Relaxed structures from a DFT study of interstitial Ni at the As core of the 90° Shockley partial in GaAs (F-43m)

They can include metastable forms and reference structures, such as a clean host or a free molecule. Learned potentials proposed many of the starting structures, and made any amorphous part.

The defect in the dipole's cell (As288Ga288Ni, charge -3, net moment 1 μB), relaxed in r2SCAN:
577
Lattice="19.6274 -19.6999 0.0151 21.968 19.6999 -0.0305 0 0 16.0337" pbc="T T T"
As 20.431 -16.83 0.034
Ga 22.717 -15.993 0.025
As 15.667 -13.546 0.019
As 22.617 -13.536 0.014
Ga 17.984 -12.723 0.017
As 10.974 -10.267 0.017
As 17.962 -10.26 0.011
Ga 20.281 -9.439 0.006
As 20.322 -6.98 0.005
Ga 15.698 -6.151 0.002
Ga 29.506 -6.187 -0.004
Ga 8.601 -6.121 0.017
Ga 22.642 -6.149 -0.002
As 8.514 -3.662 0.021
As 22.768 -3.692 -0.004
Ga 3.841 -2.869 0.023
Ga 18.185 -2.875 0
As 38.214 -0.452 -0.001
As 18.518 -0.429 -0.001
Ga 1.206 0.42 0.046
As 35.427 2.829 0.001
As 21.122 2.868 -0.012
Ga 30.585 3.615 -0.005
Ga 37.738 3.691 -0.002
Ga 16.629 3.758 -0.008
As 30.586 6.106 -0.019
As 16.701 6.192 -0.012
As 23.571 6.158 -0.014
Ga 32.931 6.936 -0.009
Ga 18.996 6.996 -0.012
Ga 25.903 6.975 -0.017
As 19.022 9.44 -0.011
As 25.944 9.438 -0.013
Ga 14.436 10.207 -0.014
Ga 21.325 10.253 -0.015
Ga 28.27 10.262 -0.01
As 14.42 12.632 -0.003
As 21.302 12.7 -0.018
As 28.251 12.727 -0.013
Ga 23.599 13.535 -0.012
As 23.511 15.988 -0.013
Ga 18.864 16.788 -0.018
Ga 31.866 -3.036 0.081
As 3.524 -0.415 0.096
Ga 7.923 0.402 0.059
Ga 13.876 0.624 0.272
As 32.382 -0.653 0.403
Ga 11.639 0.617 1.308
As 34.546 -0.541 1.732
Ga 12.177 -6.062 1.945
As 12.241 -3.576 1.853
Ga 24.32 0.42 1.946
Ga 39.372 0.44 1.921
As 10.961 2.939 1.895
Ga 8.699 7.032 1.943
As 16.952 -16.84 2.039
Ga 19.262 -16.001 2.04
As 19.151 -13.549 2.023
As 26.043 -13.494 1.989
Ga 14.441 -12.79 2.028
Ga 21.458 -12.721 2.017
As 14.455 -10.294 2.016
As 21.431 -10.265 2.009
As 28.303 -10.237 1.982
Ga 16.784 -9.456 2.019
Ga 30.609 -9.466 1.995
Ga 9.814 -9.404 2.025
Ga 23.735 -9.425 2.006
As 16.833 -6.982 2.02
As 23.772 -6.974 2.001
As 30.603 -7.04 2.001
As 9.83 -6.908 2.016
Ga 32.916 -6.322 2.037
Ga 19.17 -6.163 2.011
Ga 26.081 -6.15 1.993
As 5.045 -3.673 2.036
As 19.301 -3.701 2.014
As 26.185 -3.699 1.991
Ga 21.642 -2.862 1.998
Ga 28.501 -2.895 1.997
Ga 35.092 -2.946 1.957
Ga 14.68 -2.816 1.978
As 21.956 -0.413 1.987
As 28.766 -0.445 1.953
Ga 17.485 0.409 2.025
As 31.648 2.783 2.041
As 4.241 2.873 2.012
As 17.702 2.868 1.995
As 24.61 2.871 1.972
Ga 34.105 3.514 2.005
Ga 20.006 3.699 1.996
Ga 26.982 3.67 1.963
Ga 6.491 3.764 1.965
Ga 13.203 3.83 1.964
As 34.077 6.039 1.994
As 27.071 6.143 1.976
As 13.264 6.249 1.99
As 20.118 6.155 1.993
Ga 15.57 6.993 1.995
Ga 22.431 6.981 1.992
Ga 29.42 6.953 1.992
As 15.58 9.424 1.997
As 22.473 9.437 1.994
As 29.453 9.439 1.99
Ga 17.87 10.249 1.993
Ga 24.788 10.266 1.994
As 17.84 12.693 1.989
As 24.771 12.727 1.997
Ga 20.135 13.498 1.982
Ga 27.088 13.566 2
As 20.05 15.941 1.966
Ga 22.317 16.804 1.983
As 22.043 19.267 1.982
As 32.895 -3.921 2.079
Ga 7.361 -2.792 2.07
As 15.199 -0.403 2.056
Ga 4.689 0.428 2.088
Ga 31.063 0.366 2.15
As 7.066 -0.335 2.212
As 11.752 -0.363 3.632
Ni 34.191 0.334 3.848
Ga 11.194 -2.754 3.913
Ga 9.854 3.816 3.925
As 9.844 6.247 3.937
As 20.435 -16.832 4.037
Ga 22.726 -15.994 4.032
As 15.612 -13.658 4.027
As 22.616 -13.54 4.019
Ga 17.939 -12.784 4.025
Ga 24.908 -12.701 4.008
As 10.97 -10.287 4.024
As 17.941 -10.308 4.016
As 24.876 -10.25 4.005
Ga 20.263 -9.466 4.012
Ga 13.29 -9.417 4.008
Ga 27.174 -9.424 3.992
As 20.316 -7.002 4.008
As 27.193 -6.983 3.998
As 13.318 -6.92 3.984
Ga 22.633 -6.156 4.003
Ga 29.499 -6.189 4.005
Ga 15.671 -6.126 4.021
Ga 8.678 -6.012 4.027
As 29.554 -3.751 4.009
As 15.77 -3.655 4.029
As 22.762 -3.701 3.998
As 36.25 -3.717 3.994
As 8.71 -3.502 4.035
Ga 3.802 -2.88 4.027
Ga 18.15 -2.859 4.013
Ga 25.084 -2.863 3.995
As 38.57 -0.534 4.002
As 3.472 -0.423 4.03
As 25.361 -0.413 3.978
Ga 1.151 0.415 4.024
Ga 14.048 0.397 4.043
Ga 20.841 0.414 4.015
Ga 27.689 0.424 3.969
As 35.24 2.601 4.003
As 14.275 2.873 3.951
As 21.136 2.867 3.994
As 28.094 2.862 3.993
As 7.573 3.005 3.994
Ga 37.604 3.539 4.007
Ga 30.497 3.642 4.048
Ga 16.571 3.686 3.993
Ga 23.472 3.696 3.985
As 16.675 6.142 3.998
As 30.558 6.12 4.013
As 23.587 6.158 3.99
Ga 32.916 6.909 4.006
Ga 12.135 7.039 3.992
Ga 18.974 6.968 3.997
Ga 25.92 6.981 3.987
As 19.007 9.421 3.997
As 12.132 9.464 3.992
As 25.967 9.453 3.992
Ga 14.447 10.216 4.01
Ga 21.311 10.244 3.998
Ga 28.299 10.296 3.996
As 14.434 12.637 4.029
As 21.281 12.696 4.001
As 28.311 12.781 3.996
Ga 16.695 13.527 3.988
Ga 23.58 13.526 3.998
As 23.477 15.981 3.999
Ga 18.933 16.699 4.002
Ga 31.849 -2.962 4.062
As 32.071 -0.538 4.124
As 18.496 -0.413 4.07
Ga 8.092 0.619 4.295
Ga 36.331 -0.004 4.381
Ga 10.323 0.611 5.332
As 10.94 2.937 5.905
As 16.936 -16.871 6.041
Ga 19.244 -16.017 6.035
As 19.143 -13.56 6.03
As 26.041 -13.494 6.024
Ga 14.426 -12.803 6.021
Ga 21.452 -12.729 6.022
As 14.449 -10.307 6.004
As 21.425 -10.271 6.017
As 28.308 -10.242 5.991
Ga 16.779 -9.47 6.015
Ga 9.812 -9.413 6.027
Ga 23.729 -9.428 6.005
Ga 30.608 -9.448 6.006
As 16.835 -7 6.007
As 23.763 -6.977 6.007
As 30.607 -7.025 6.009
As 9.828 -6.915 6.028
Ga 32.906 -6.252 6.037
Ga 19.169 -6.174 6.008
Ga 12.172 -6.067 6.007
Ga 26.072 -6.15 6.001
As 5.017 -3.703 6.02
As 19.301 -3.715 6.002
As 26.17 -3.702 6.003
As 12.228 -3.576 6.004
Ga 21.638 -2.875 6
Ga 28.48 -2.882 6.01
Ga 35.134 -2.94 6.043
Ga 7.319 -2.814 6.017
As 21.948 -0.426 6.005
As 28.738 -0.44 5.978
Ga 24.265 0.428 5.986
As 31.622 2.738 6.047
As 4.233 2.878 6.023
As 17.682 2.862 6.003
As 24.59 2.876 5.999
Ga 34.064 3.479 6.016
Ga 13.229 3.729 5.965
Ga 20.001 3.684 5.996
Ga 26.949 3.695 6.002
Ga 6.494 3.765 6.021
As 34.067 6.015 6.007
As 20.115 6.144 5.998
As 13.253 6.178 5.98
As 27.059 6.16 6.002
Ga 8.704 7.022 5.956
Ga 15.553 6.973 6.002
Ga 22.431 6.968 5.996
Ga 29.408 6.965 6.019
As 15.574 9.412 6.015
As 22.47 9.426 5.999
As 29.447 9.446 6.008
Ga 17.863 10.25 5.998
Ga 24.785 10.251 5.997
As 17.832 12.698 6.001
As 24.76 12.71 5.998
Ga 20.131 13.502 6.018
Ga 27.074 13.542 5.995
As 20.048 15.946 6.039
Ga 22.32 16.807 6.017
As 22.098 19.274 6.049
As 32.896 -3.847 6.067
Ga 14.635 -2.788 6.055
As 34.748 -0.539 6.099
As 6.773 -0.402 6.093
Ga 4.497 0.415 6.065
Ga 17.308 0.415 6.068
Ga 39.399 0.4 6.122
As 14.916 -0.334 6.196
Ga 31.098 0.271 6.187
As 10.21 -0.387 7.634
Ga 10.821 -2.778 7.912
Ga 9.868 3.785 7.925
As 20.429 -16.835 8.044
Ga 22.714 -15.996 8.036
As 15.646 -13.576 8.03
As 22.615 -13.54 8.026
Ga 17.964 -12.74 8.032
Ga 24.895 -12.673 8.014
As 10.967 -10.288 8.032
As 17.95 -10.275 8.025
As 24.869 -10.233 8.011
Ga 13.297 -9.451 8.01
Ga 20.27 -9.449 8.02
Ga 27.172 -9.424 7.994
As 13.347 -6.968 7.987
As 20.31 -6.99 8.019
As 27.19 -6.985 8.001
Ga 15.693 -6.158 8.013
Ga 22.627 -6.157 8.012
Ga 29.493 -6.188 8.008
Ga 8.6 -6.122 8.032
As 29.554 -3.758 8.004
As 8.513 -3.663 8.036
As 15.822 -3.698 8.009
As 22.743 -3.702 8.012
Ga 3.837 -2.872 8.044
Ga 18.181 -2.88 8.012
Ga 25.062 -2.864 8.002
As 38.2 -0.456 8.049
As 18.515 -0.433 8.011
As 25.324 -0.414 8.001
Ga 20.834 0.414 7.999
Ga 27.651 0.412 7.964
As 35.378 2.772 8.015
As 7.628 2.884 8.001
As 21.122 2.865 8.007
As 28.086 2.851 8.008
As 14.351 3.006 8.002
Ga 30.499 3.615 8.048
Ga 23.456 3.696 8.008
Ga 37.69 3.655 8.015
Ga 16.634 3.755 8.008
As 30.558 6.103 8.029
As 9.837 6.22 7.955
As 16.705 6.189 8.007
As 23.573 6.155 8.007
Ga 32.911 6.905 8.01
Ga 12.134 7.004 7.98
Ga 18.998 6.997 8.002
Ga 25.905 6.972 8.012
As 12.13 9.434 7.983
As 19.021 9.443 8.002
As 25.943 9.435 8.009
Ga 14.429 10.233 8.016
Ga 21.325 10.251 8.008
Ga 28.271 10.256 8.017
As 14.404 12.663 8.037
As 21.299 12.699 8.016
As 28.251 12.722 8.008
Ga 16.686 13.496 8.017
Ga 23.597 13.532 8.008
As 23.507 15.985 8.014
Ga 18.855 16.793 8.026
As 36.235 -3.775 8.056
Ga 31.828 -2.899 8.061
As 32.272 -0.534 8.136
As 3.523 -0.416 8.123
Ga 35.822 0.317 8.123
Ga 1.204 0.417 8.099
Ga 7.923 0.402 8.075
Ga 13.88 0.623 8.285
Ga 11.641 0.616 9.322
As 12.242 -3.578 9.867
As 28.721 -0.453 9.949
As 10.962 2.938 9.911
As 16.962 -16.844 10.04
Ga 19.26 -16.002 10.043
As 19.155 -13.546 10.033
As 26.043 -13.496 10.003
Ga 14.444 -12.777 10.037
Ga 21.459 -12.721 10.027
As 14.454 -10.286 10.025
As 21.429 -10.266 10.022
As 28.308 -10.238 9.993
Ga 16.785 -9.451 10.031
Ga 30.619 -9.471 10
Ga 9.813 -9.407 10.038
Ga 23.731 -9.43 10.018
As 16.83 -6.979 10.034
As 23.761 -6.98 10.015
As 30.616 -7.049 9.997
As 9.83 -6.91 10.03
Ga 19.166 -6.163 10.026
Ga 26.069 -6.162 10.004
Ga 12.177 -6.064 9.957
As 19.29 -3.702 10.032
As 26.159 -3.713 10.001
Ga 21.627 -2.866 10.018
Ga 28.466 -2.9 9.99
Ga 14.68 -2.817 9.993
As 21.9 -0.414 10.029
Ga 17.487 0.405 10.042
Ga 24.235 0.427 10.008
Ga 39.326 0.401 10.024
As 31.682 2.727 10.048
As 4.24 2.873 10.026
As 17.703 2.864 10.012
As 24.593 2.872 10.017
Ga 34.129 3.511 10.027
Ga 20.005 3.696 10.015
Ga 26.968 3.678 10.026
Ga 6.49 3.763 9.98
Ga 13.204 3.83 9.979
As 34.083 6.035 10.013
As 27.064 6.148 10.019
As 13.263 6.249 10.006
As 20.118 6.153 10.008
Ga 29.42 6.94 10.042
Ga 8.701 7.032 9.956
Ga 15.569 6.995 10.01
Ga 22.43 6.979 10.013
As 15.58 9.428 10.014
As 22.474 9.435 10.014
As 29.454 9.43 10.022
Ga 17.872 10.245 10.012
Ga 24.788 10.267 10.014
As 17.842 12.685 10.015
As 24.772 12.727 10.016
Ga 20.126 13.52 10.013
Ga 27.089 13.567 10.018
As 20.035 15.966 10.016
Ga 22.308 16.809 10.01
As 22.018 19.266 10.022
Ga 32.894 -6.204 10.058
As 32.877 -3.78 10.091
As 5.046 -3.672 10.054
Ga 35.129 -2.85 10.054
Ga 7.363 -2.792 10.086
As 34.655 -0.477 10.091
As 15.2 -0.405 10.072
Ga 31.102 0.274 10.113
Ga 4.693 0.429 10.109
As 7.07 -0.334 10.23
As 11.753 -0.364 11.647
Ga 11.196 -2.755 11.929
Ga 27.664 0.375 11.949
Ga 35.958 0.364 11.905
Ga 9.853 3.816 11.941
As 20.432 -16.83 12.048
Ga 22.721 -15.997 12.045
As 15.675 -13.551 12.037
As 22.611 -13.544 12.033
Ga 17.989 -12.725 12.036
Ga 24.902 -12.714 12.022
As 10.973 -10.276 12.038
As 17.966 -10.265 12.031
As 24.862 -10.268 12.019
Ga 27.159 -9.46 12.004
Ga 13.296 -9.406 12.02
Ga 20.282 -9.443 12.027
As 20.322 -6.987 12.025
As 27.161 -7.03 12.007
As 13.319 -6.912 11.999
Ga 29.471 -6.296 11.997
Ga 22.636 -6.152 12.018
Ga 15.673 -6.12 12.037
Ga 8.68 -6.011 12.042
As 29.474 -3.889 11.978
As 36.259 -3.759 12.025
As 15.768 -3.652 12.047
As 22.754 -3.699 12.016
Ga 3.804 -2.875 12.044
Ga 18.149 -2.858 12.035
Ga 25.072 -2.87 12.004
As 3.472 -0.42 12.049
As 25.336 -0.421 12.006
As 38.287 -0.436 12.045
Ga 1.149 0.415 12.044
As 28.134 2.817 12.024
As 35.439 2.814 12.02
As 14.273 2.873 11.968
As 21.126 2.869 12.021
As 7.571 3.005 12.01
Ga 16.569 3.683 12.009
Ga 23.459 3.702 12.017
Ga 37.736 3.686 12.009
As 16.674 6.137 12.01
As 9.842 6.247 11.952
As 23.582 6.163 12.015
Ga 32.928 6.924 12.011
Ga 12.133 7.038 12.008
Ga 18.974 6.962 12.013
Ga 25.913 6.992 12.014
As 19.01 9.413 12.013
As 12.128 9.462 12.007
As 25.966 9.461 12.014
Ga 14.437 10.23 12.015
Ga 21.309 10.247 12.015
Ga 28.299 10.302 12.016
As 14.422 12.656 12.021
As 21.283 12.7 12.016
As 28.313 12.785 12.014
Ga 16.697 13.506 12.018
Ga 23.582 13.531 12.015
As 23.48 15.984 12.016
Ga 18.884 16.807 12.02
As 8.713 -3.501 12.05
Ga 31.712 -3.023 12.108
As 18.482 -0.412 12.1
Ga 14.048 0.396 12.06
Ga 20.819 0.418 12.057
Ga 30.579 3.558 12.063
As 30.587 6.068 12.05
Ga 8.096 0.621 12.311
As 31.233 -0.622 12.509
Ga 10.325 0.612 13.348
As 28.946 -0.589 13.782
As 34.913 -0.45 13.919
As 10.938 2.939 13.922
As 19.157 -13.544 14.046
As 26.039 -13.495 14.041
Ga 14.495 -12.721 14.037
Ga 21.461 -12.722 14.041
As 21.429 -10.266 14.034
As 14.478 -10.248 14.024
As 28.307 -10.244 14.009
Ga 30.611 -9.455 14.028
Ga 9.815 -9.406 14.041
Ga 16.807 -9.435 14.034
Ga 23.73 -9.434 14.022
As 16.849 -6.973 14.027
As 23.76 -6.984 14.023
As 30.609 -7.031 14.026
As 9.829 -6.911 14.045
Ga 32.914 -6.265 14.043
Ga 19.182 -6.158 14.029
Ga 26.069 -6.179 14.014
Ga 12.175 -6.065 14.025
As 5.021 -3.699 14.035
As 19.31 -3.703 14.025
As 26.148 -3.734 14.011
As 12.228 -3.574 14.022
Ga 28.457 -2.978 13.965
Ga 21.648 -2.867 14.024
Ga 35.107 -2.913 14.003
Ga 7.323 -2.813 14.033
As 21.961 -0.419 14.034
Ga 24.284 0.429 14.017
Ga 39.347 0.416 14.048
As 4.23 2.88 14.04
As 17.675 2.862 14.023
As 24.604 2.878 14.016
Ga 13.227 3.73 13.982
Ga 19.991 3.686 14.018
Ga 26.971 3.689 13.996
Ga 34.241 3.669 14.021
Ga 6.492 3.765 14.039
As 20.11 6.146 14.018
As 34.143 6.139 14.019
As 13.25 6.179 13.999
As 27.066 6.157 14.014
Ga 8.704 7.019 13.975
Ga 15.551 6.97 14.011
Ga 22.424 6.973 14.014
Ga 29.417 6.962 14.021
As 15.574 9.408 14.014
As 22.469 9.428 14.014
As 29.452 9.444 14.019
Ga 17.869 10.233 14.015
Ga 24.783 10.258 14.015
As 17.846 12.676 14.013
As 24.762 12.715 14.014
Ga 20.129 13.521 14.02
Ga 27.076 13.548 14.01
As 20.043 15.973 14.022
Ga 22.318 16.82 14.027
As 22.059 19.282 14.049
As 16.964 -16.834 14.057
Ga 19.266 -16.003 14.056
As 32.886 -3.844 14.066
Ga 14.634 -2.787 14.075
As 6.778 -0.4 14.108
Ga 4.504 0.418 14.077
Ga 17.297 0.417 14.094
As 31.91 2.796 14.078
As 14.909 -0.333 14.217
Ga 32.621 0.395 14.219
As 10.211 -0.386 15.652
Ga 10.821 -2.777 15.93
Ga 27.881 0.408 15.901
Ga 9.867 3.785 15.943
Ga 24.898 -12.671 16.034
As 24.873 -10.229 16.03
Ga 13.307 -9.437 16.036
Ga 27.177 -9.422 16.013
As 13.352 -6.958 16.01
As 27.199 -6.981 16.021
As 36.239 -3.773 16.004
As 15.826 -3.692 16.029
As 29.549 -3.745 16.013
Ga 25.096 -2.857 16.016
As 25.477 -0.415 15.959
Ga 20.84 0.416 16.021
Ga 35.887 0.386 15.962
As 7.626 2.885 16.019
As 28.168 2.856 15.973
As 14.348 3.007 16.02
Ga 23.456 3.701 16.013
As 9.835 6.219 15.975
Ga 12.131 7.005 16.001
As 12.127 9.436 16.01
Ga 16.694 13.487 16.009
